Relaxed surfaces of Ag6GeSO8 (I41/amd)

Miller indices refer to the conventional cell with roughly a = 7.1 Å, c = 18.1 Å. A slab's termination, or an adsorbate's site, needn't be the most stable one. Unless it was free, the lattice is the bulk crystal's, which may come from another functional.

A (101) slab (24 Ag, 4 Ge, 32 O and 4 S atoms), relaxed in RPBE:
64
Lattice="7.2627 0 0 -3.6313 10.0993 0 0 0 27.9539" pbc="T T F"
O 5.547 1.937 6.946
O 3.884 0.205 7.436
O 2.659 9.742 7.471
S 5.277 0.679 7.783
Ag -0.377 3.246 7.922
Ag 1.936 1.224 8.31
O 1.789 6.864 8.762
Ag -0.012 8.043 9.149
Ag 3.578 8.072 9.15
O 5.329 1.058 9.259
O 3.311 4.405 9.479
O 0.308 4.472 9.509
O -1.842 9.234 9.642
Ge 1.855 5.387 9.774
Ag -1.925 5.497 9.963
Ag 3.309 2.537 10.617
Ag 0.358 2.494 10.677
Ag 1.785 9.566 11.221
Ge -1.83 9.711 11.394
O 1.793 5.833 11.538
O 3.259 0.615 11.747
O 5.481 3.457 11.741
O 0.323 0.563 11.786
Ag -0.027 6.996 11.968
Ag 3.614 7.023 11.987
O -1.814 8.228 12.418
Ag 1.84 3.846 13.047
S 5.474 3.919 13.18
O 4.24 4.749 13.43
O -0.56 4.751 13.443
O 1.792 9.647 13.862
Ag 0.325 1.102 13.999
Ag 3.306 1.163 13.955
O 5.47 2.718 14.091
O 0.56 7.614 14.511
O 3.023 7.616 14.524
S 1.788 8.445 14.774
Ag -1.84 8.519 14.907
O 1.814 4.137 15.536
Ag 3.649 5.341 15.967
Ag 0.027 5.369 15.985
O 0.373 1.65 16.207
O 3.308 1.702 16.168
O 1.781 8.907 16.213
O -1.793 6.532 16.416
Ge 1.83 2.653 16.56
Ag 5.478 2.798 16.733
Ag -3.309 9.827 17.337
Ag -0.358 9.871 17.277
Ag 1.925 6.868 17.991
Ge -1.855 6.977 18.18
O 1.842 3.131 18.311
O -0.308 7.892 18.445
O 3.952 7.96 18.474
O 5.565 1.207 18.695
Ag 0.012 4.322 18.804
Ag 3.684 4.293 18.804
O -1.789 5.501 19.192
Ag 1.695 1.041 19.644
Ag 0.377 9.119 20.032
S 5.617 1.586 20.171
O -0.253 2.061 20.518
O 4.604 2.622 20.483
O 5.347 0.329 21.008

A (101) slab with C added as an adsorbate (24 Ag, 1 C, 4 Ge, 32 O and 4 S atoms), relaxed in RPBE with the first 47 atoms held:
65
Lattice="7.2627 0 0 -3.6313 10.0993 0 0 0 27.9539" pbc="T T F"
O 5.547 1.937 5.696
O 3.884 0.205 6.186
O 2.659 9.742 6.221
S 5.277 0.679 6.533
Ag -0.377 3.246 6.672
Ag 1.936 1.224 7.06
O 1.789 6.864 7.512
Ag -0.012 8.043 7.899
Ag 3.578 8.072 7.9
O 5.329 1.058 8.009
O 3.311 4.405 8.229
O 0.308 4.472 8.259
O -1.842 9.234 8.392
Ge 1.855 5.387 8.524
Ag -1.925 5.497 8.713
Ag 0.358 2.494 9.427
Ag 3.309 2.537 9.367
Ag 1.785 9.566 9.971
Ge -1.83 9.711 10.144
O 1.793 5.833 10.288
O 0.323 0.563 10.536
O 3.259 0.615 10.497
O 5.481 3.457 10.491
Ag -0.027 6.996 10.718
Ag 3.614 7.023 10.737
O -1.814 8.228 11.168
Ag 1.84 3.846 11.797
S 5.474 3.919 11.93
O 4.24 4.749 12.18
O -0.56 4.751 12.193
O 1.792 9.647 12.612
Ag 0.325 1.102 12.749
Ag 3.306 1.163 12.705
O 5.47 2.718 12.841
O 0.56 7.614 13.261
O 3.023 7.616 13.274
S 1.788 8.445 13.524
Ag -1.84 8.519 13.657
O 1.814 4.137 14.286
Ag 3.649 5.341 14.717
Ag 0.027 5.369 14.735
O 3.308 1.702 14.918
O 0.373 1.65 14.957
O 1.781 8.907 14.963
O -1.793 6.532 15.166
Ge 1.83 2.653 15.31
Ag 5.478 2.798 15.483
Ag -3.303 9.713 15.929
Ag -0.385 9.806 15.85
Ag 1.818 6.669 16.658
Ge -1.696 6.858 16.954
Ag 0.406 3.918 17.203
O -0.282 7.976 17.212
O 3.987 7.663 17.338
O -1.388 5.366 17.882
O 6.218 1.838 18.015
Ag 0.207 9.509 18.67
Ag 3.808 9.163 18.827
S 5.96 1.679 19.49
Ag 4.663 4.843 19.572
O 4.548 1.136 19.718
O 6.975 0.704 20.087
O 6.09 2.968 20.219
C 3.182 4.908 20.927
O 2.366 4.876 21.724

A (101) slab with C added as an adsorbate (24 Ag, 1 C, 4 Ge, 32 O and 4 S atoms), relaxed in RPBE with the first 47 atoms held:
65
Lattice="7.2627 0 0 -3.6313 10.0993 0 0 0 27.9539" pbc="T T F"
O 5.547 1.937 5.696
O 3.884 0.205 6.186
O 2.659 9.742 6.221
S 5.277 0.679 6.533
Ag -0.377 3.246 6.672
Ag 1.936 1.224 7.06
O 1.789 6.864 7.512
Ag -0.012 8.043 7.899
Ag 3.578 8.072 7.9
O 5.329 1.058 8.009
O 3.311 4.405 8.229
O 0.308 4.472 8.259
O -1.842 9.234 8.392
Ge 1.855 5.387 8.524
Ag -1.925 5.497 8.713
Ag 0.358 2.494 9.427
Ag 3.309 2.537 9.367
Ag 1.785 9.566 9.971
Ge -1.83 9.711 10.144
O 1.793 5.833 10.288
O 0.323 0.563 10.536
O 3.259 0.615 10.497
O 5.481 3.457 10.491
Ag -0.027 6.996 10.718
Ag 3.614 7.023 10.737
O -1.814 8.228 11.168
Ag 1.84 3.846 11.797
S 5.474 3.919 11.93
O 4.24 4.749 12.18
O -0.56 4.751 12.193
O 1.792 9.647 12.612
Ag 0.325 1.102 12.749
Ag 3.306 1.163 12.705
O 5.47 2.718 12.841
O 0.56 7.614 13.261
O 3.023 7.616 13.274
S 1.788 8.445 13.524
Ag -1.84 8.519 13.657
O 1.814 4.137 14.286
Ag 3.649 5.341 14.717
Ag 0.027 5.369 14.735
O 3.308 1.702 14.918
O 0.373 1.65 14.957
O 1.781 8.907 14.963
O -1.793 6.532 15.166
Ge 1.83 2.653 15.31
Ag 5.478 2.798 15.483
Ag -0.313 9.805 16.045
Ag -3.264 9.79 16.071
Ag 1.914 6.835 16.718
Ge -1.86 6.936 16.934
O 1.805 3.103 17.099
O -0.285 7.803 17.299
O 3.947 7.919 17.25
Ag -0.051 4.291 17.471
Ag 3.643 4.285 17.486
O -1.845 5.439 17.957
Ag 1.85 1.04 18.254
Ag -0.351 8.759 19.204
O 5.917 2.726 20.648
S 2.086 0.925 20.822
O -0.382 10.031 20.984
O 2.396 2.27 21.355
C 5.68 3.351 21.616
O 5.454 3.981 22.579

A (215) slab (60 Ag, 10 Ge, 80 O and 10 S atoms), relaxed in r2SCAN with the first 64 atoms held:
160
Lattice="14.3371 0 0 -5.8402 13.0937 0 0 0 27.9593" pbc="T T F"
Ag -1.343 3.812 11.795
S -0.186 11.285 11.901
O 7.786 3.944 11.95
O 1.248 11.651 12.042
Ag 10.106 4.607 12.107
O -1.027 12.479 12.174
Ag 6.539 5.692 12.294
O -1.608 7.402 12.348
Ag -3.55 12.239 12.294
Ge 3.584 6.978 12.495
O 5.281 7.431 12.642
Ag 0.493 7.904 12.601
Ag 13.876 0.299 12.701
O 8.341 1.253 12.74
O 2.134 2.985 12.689
O 5.626 12.531 12.715
O 2.597 8.395 12.844
O 5.658 2.218 12.942
O 8.804 6.664 12.895
Ag -2.937 9.349 12.883
O -0.528 10.211 12.869
Ag 10.445 1.745 12.983
Ge 7.354 2.671 13.089
O 12.546 2.246 13.236
Ag 4.4 3.957 13.29
Ag 8.648 10.504 13.29
O 6.125 10.263 13.41
Ag 0.833 5.042 13.477
O 3.851 11.091 13.542
O 3.152 5.704 13.634
S 5.284 11.457 13.683
Ag -2.056 5.836 13.789
Ag 2.056 12.771 14.171
S 9.053 7.15 14.277
O -3.152 12.903 14.326
O 10.487 7.517 14.417
Ag 5.008 0.472 14.483
O 8.212 8.344 14.55
Ag 1.441 1.557 14.669
O 7.631 3.268 14.723
Ag 5.689 8.104 14.669
Ge 12.823 2.843 14.87
O 0.183 3.296 15.017
Ag 9.732 3.769 14.976
O 0.528 8.397 15.09
Ag 2.937 9.258 15.076
O -2.597 10.212 15.115
O 5.533 11.944 15.064
O 11.836 4.26 15.219
O 8.711 6.076 15.245
O 3.706 2.529 15.27
Ag 6.302 5.214 15.258
O 9.056 11.177 15.317
Ag -0.493 10.704 15.358
Ge -3.584 11.63 15.464
O 1.608 11.205 15.611
Ag 3.55 6.369 15.666
Ag 7.798 12.916 15.666
O 1.027 6.129 15.785
Ag 10.072 0.907 15.852
O -1.248 6.956 15.917
O 12.391 1.57 16.009
S 0.186 7.323 16.058
Ag 7.183 1.702 16.164
O 2.166 11.569 7.511
O 7.123 7.284 7.719
O 4.417 9.594 7.903
Ag 8.461 0.402 7.954
Ag 6.371 10.047 8.292
O 11.538 1.858 8.365
Ag 9.166 8.386 8.385
O 9.156 2.312 8.532
O 7.586 5.034 8.515
O 8.399 10.483 8.498
Ge 3.08 10.552 8.556
O 5.348 5.902 8.691
S 6.788 6.294 8.753
Ag 9.659 5.625 9.012
Ag 4.06 7.787 9.214
S 10.476 2.262 9.303
O 2.296 9.192 9.402
Ag 13.428 1.529 9.504
O -1.661 8.02 9.498
Ag 0.34 8.637 9.546
O 10.704 3.621 9.833
Ag 7.302 3.101 9.889
Ag -2.776 9.756 9.963
O 3.617 11.513 9.981
O 7.1 6.837 10.104
Ge 8.701 11.112 10.108
Ag 5.658 11.994 10.243
O 2.431 3.583 10.336
O -3.932 11.466 10.328
O 10.356 1.295 10.417
O -0.863 5.374 10.413
Ag 4.623 4.436 10.462
O -0.45 10.842 10.522
O 7.725 12.513 10.511
Ag 8.003 0.268 10.638
Ag 1.205 5.851 10.674
O 10.745 6.359 10.709
Ge -1.883 6.774 10.71
Ag 5.187 1.417 10.895
O 3.291 6.399 10.852
O 2.867 1.317 11.072
O 0.588 2.159 11.051
Ag 9.485 8.095 11.099
Ag 5.967 9.142 11.081
S 2.019 2.511 11.28
O 8.227 9.825 11.27
Ag 3.138 10.02 11.514
Ag -3.036 8.656 16.561
S 3.807 3.042 16.673
O 6.105 8.898 16.67
O 2.912 4.206 16.84
O 5.228 3.437 16.897
Ag 8.393 9.528 16.89
Ag 4.781 10.585 16.902
O -3.314 12.208 17.113
Ag 0.498 4.184 17.254
Ag -2.216 5.111 17.346
Ge 1.767 11.798 17.286
O 3.464 12.29 17.328
Ag -1.268 12.744 17.316
O 6.622 6.243 17.369
O 0.471 7.791 17.439
O 6.599 0.127 17.499
O 9.607 4.199 17.536
Ag 1.172 1.205 17.589
O 3.423 1.965 17.623
Ag 8.763 6.713 17.582
O 3.948 7.254 17.635
Ge 5.648 7.63 17.846
O 7.394 11.693 17.838
O 10.831 7.11 17.955
Ag 2.696 8.912 18
O 10.382 2.003 18.164
Ag 12.862 2.537 18.222
Ag -0.821 9.841 18.304
O 1.389 10.523 18.404
S 9.469 3.114 18.544
Ag 6.786 4.404 18.475
Ag -3.739 10.66 18.549
O 8.065 2.608 18.553
Ag 4.777 12.859 18.883
Ag -0.375 6.211 19.031
S 7.686 12.239 19.201
O -5.252 12.705 19.279
O 12.63 0.341 19.445
O 6.07 8.162 19.464
Ge -3.106 7.69 19.638
O -1.437 8.157 19.624
Ag 5.248 10.233 19.611
Ag 8.13 8.627 19.661
O 9.82 3.603 19.901
O 10.161 9.097 19.897
Ag 12.048 4.567 20.002
Ag 8.77 5.784 20.184
O 7.397 11.2 20.21
O 10.833 6.374 20.709

A (103) slab (36 Ag, 6 Ge, 48 O and 6 S atoms), relaxed in r2SCAN with the first 40 atoms held:
96
Lattice="6.9806 0 0 -3.4903 13.9058 0 0 0 28.5234" pbc="T T F"
O 1.745 11.799 11.604
O -0.288 4.63 11.793
O 3.778 4.63 11.793
Ag -0.281 2.462 11.965
Ag 3.771 2.462 11.965
O 3.778 0.294 12.136
O 6.693 0.294 12.136
O -1.745 7.03 12.326
Ge 5.235 5.281 12.539
Ag 1.745 5.49 12.778
O -0.529 10.358 13.044
O 4.02 10.358 13.044
Ag 0 7.889 13.298
Ag 3.49 7.889 13.298
O 1.745 3.006 13.393
O -1.745 12.398 13.531
S -1.745 10.92 13.688
Ag 1.745 11.129 13.927
O 5.235 4.835 14.244
O 1.745 8.738 14.28
Ag 0.281 13.739 14.262
Ag 3.21 13.739 14.262
Ag 5.235 2.444 14.597
S 1.745 2.653 14.836
O 1.745 1.175 14.993
O -1.745 10.567 15.131
Ag 0 5.684 15.225
Ag 3.49 5.684 15.225
O 0.529 3.215 15.479
O 2.961 3.215 15.479
Ag -1.745 8.083 15.745
Ge 1.745 8.292 15.984
O 1.745 6.543 16.198
O 0.288 13.279 16.387
O 3.202 13.279 16.387
Ag 0.281 11.111 16.558
Ag 3.21 11.111 16.558
O 0.288 8.944 16.73
O 3.202 8.944 16.73
O 5.235 1.774 16.919
O -0.293 9.891 7.3
O 3.783 9.891 7.3
Ag 1.745 10.397 7.625
Ag -0.402 7.626 7.806
Ag 3.892 7.626 7.806
O -1.745 12.383 7.818
Ge -1.745 10.606 7.939
O 0.514 2.021 8.517
O 2.976 2.021 8.517
Ag -0.071 13.264 8.749
Ag 3.561 13.264 8.749
O 1.745 8.035 8.781
S 1.745 2.524 9.182
O 1.745 4.012 9.18
Ag 5.235 2.582 9.361
Ag -0.338 5.334 9.493
Ag 3.829 5.334 9.493
O 5.235 0.1 9.662
O -1.745 10.227 9.708
Ag -1.745 7.719 10.142
S 1.745 7.92 10.275
O 1.745 2.019 10.6
O 1.745 6.477 10.607
Ag -0.013 11.015 10.624
Ag 3.503 11.015 10.624
O 0.54 8.575 10.835
O 2.951 8.575 10.835
Ag -1.745 13.397 11.146
Ge 1.745 13.554 11.375
Ge 5.235 0.028 17.128
Ag 1.745 0.237 17.344
O -0.54 5.147 17.756
O 4.03 5.147 17.756
Ag -0.039 2.626 17.933
Ag 3.529 2.626 17.933
O -1.745 7.232 18.057
O -1.745 11.366 18.05
Ag 1.745 5.63 18.367
S 5.235 5.767 18.387
O 1.745 3.329 18.823
O 1.745 13.469 18.838
Ag 0.148 8.615 18.899
Ag 3.342 8.615 18.899
Ag 1.745 11.116 19.142
S -1.745 11.112 19.52
Ag 0.057 0.308 19.724
Ag 3.433 0.308 19.724
O 5.235 5.612 19.836
O -1.745 9.626 19.78
O -0.509 11.676 20.112
O 3.999 11.676 20.112
O 1.745 1.092 20.617
Ge 1.745 2.887 20.588
Ag 5.235 3.363 20.796
O 0.255 3.464 21.219
O 3.235 3.464 21.219

A (105) slab (48 Ag, 8 Ge, 64 O and 8 S atoms), relaxed in r2SCAN with the first 55 atoms held:
128
Lattice="6.9806 0 0 -3.4903 19.7049 0 0 0 28.398" pbc="T T F"
Ag 0 12.226 11.473
Ag 3.49 12.226 11.473
Ag -1.745 17.824 11.479
Ge 1.745 6.278 12.009
O 1.745 8.029 12.209
O 5.235 3.867 12.308
Ag 5.235 6.426 12.29
Ag 0.281 0.579 12.414
Ag 3.21 0.579 12.414
Ag 1.745 14.438 12.538
O 1.745 16.996 12.519
O -1.745 12.834 12.619
Ge -1.745 14.585 12.819
Ag 1.745 3.04 13.348
O 5.235 1.714 13.437
Ag 0 8.637 13.355
Ag 3.49 8.637 13.355
S 5.235 3.187 13.629
O 1.745 5.447 13.562
O 0.529 11.097 13.683
O 2.961 11.097 13.683
O -0.288 15.045 13.696
O 3.778 15.045 13.696
Ag -0.281 17.193 14.035
Ag 3.771 17.193 14.035
O -0.529 3.584 14.386
O 4.02 3.584 14.386
S 1.745 11.494 14.44
O -3.202 19.341 14.373
O -0.288 19.341 14.373
O 5.235 9.234 14.507
O 1.745 12.967 14.632
Ag 0 6.043 14.715
Ag 3.49 6.043 14.715
Ag -1.745 11.641 14.721
Ge 1.745 0.096 15.25
Ag 5.235 0.243 15.531
O 1.745 1.846 15.451
O 1.745 17.39 15.55
Ag -0.281 14.102 15.655
Ag 3.771 14.102 15.655
Ag 1.745 8.255 15.779
O 1.745 10.814 15.761
O 5.235 6.652 15.86
Ge 5.235 8.403 16.061
Ag 0 2.455 16.596
Ag 3.49 2.455 16.596
Ag -1.745 16.562 16.59
O 1.745 15.236 16.679
O -1.745 18.97 16.804
O 0.529 4.915 16.925
O 2.961 4.915 16.925
O -0.288 8.863 16.938
O 3.778 8.863 16.938
S 1.745 16.71 16.871
O -0.513 4.223 7.324
O 4.003 4.223 7.324
Ag 1.745 4.047 8.011
S 5.235 4.624 8.018
O 0.256 12.167 8.036
O 3.235 12.167 8.036
O 1.745 1.897 8.099
O 5.235 6.131 8.147
Ag -1.745 12.188 8.456
Ge 1.745 12.561 8.792
O 5.235 9.815 8.979
Ag 0.215 6.858 9.123
Ag 3.276 6.858 9.123
O 1.745 14.301 9.219
O 5.235 4.032 9.406
Ge 1.745 1.06 9.579
O -1.745 19.071 9.743
Ag 5.235 1.377 9.752
Ag 0.027 14.865 10.208
Ag 3.464 14.865 10.208
Ag 1.745 9.354 10.287
O 5.235 7.867 10.385
S 5.235 9.362 10.366
O 1.745 11.703 10.4
O 0.527 17.255 10.444
O 2.963 17.255 10.444
O 0.34 1.67 10.584
O 3.15 1.67 10.584
Ag 0.319 3.754 10.75
Ag 3.172 3.754 10.75
O 0.301 5.846 11.114
O 3.19 5.846 11.114
O -0.537 9.834 11.108
O 4.027 9.834 11.108
S 1.745 17.654 11.173
O -1.745 15.405 11.257
O 1.745 19.132 11.4
Ag -0.309 10.943 17.233
Ag 3.799 10.943 17.233
O -0.34 13.053 17.53
O 3.831 13.053 17.53
S 1.745 5.38 17.641
O 0.531 17.096 17.647
O 2.96 17.096 17.647
O 5.235 3.016 17.668
O 1.745 6.859 17.722
Ag 5.235 5.504 17.846
Ag 0.014 19.612 17.91
Ag 3.476 19.612 17.91
Ag 1.745 13.409 18.473
Ge -1.745 13.546 18.517
O 1.745 10.773 18.676
O -1.745 15.288 18.711
O 5.235 0.475 18.984
O 1.745 4.847 19.039
Ag -0.346 7.641 19.05
Ag 3.836 7.641 19.05
Ge 5.235 2.23 19.299
Ag 1.745 2.237 19.396
Ag 0.382 15.513 19.612
Ag 3.109 15.513 19.612
Ag -1.745 10.266 19.732
O 1.745 8.668 19.909
S 1.745 10.146 20.033
O -1.745 12.651 20.027
O -0.269 2.731 20.073
O 3.76 2.731 20.073
Ag -0.393 5.028 20.135
Ag 3.883 5.028 20.135
O 0.52 10.588 20.764
O 2.97 10.588 20.764
Ag 0.388 13.039 20.813
Ag 3.102 13.039 20.813
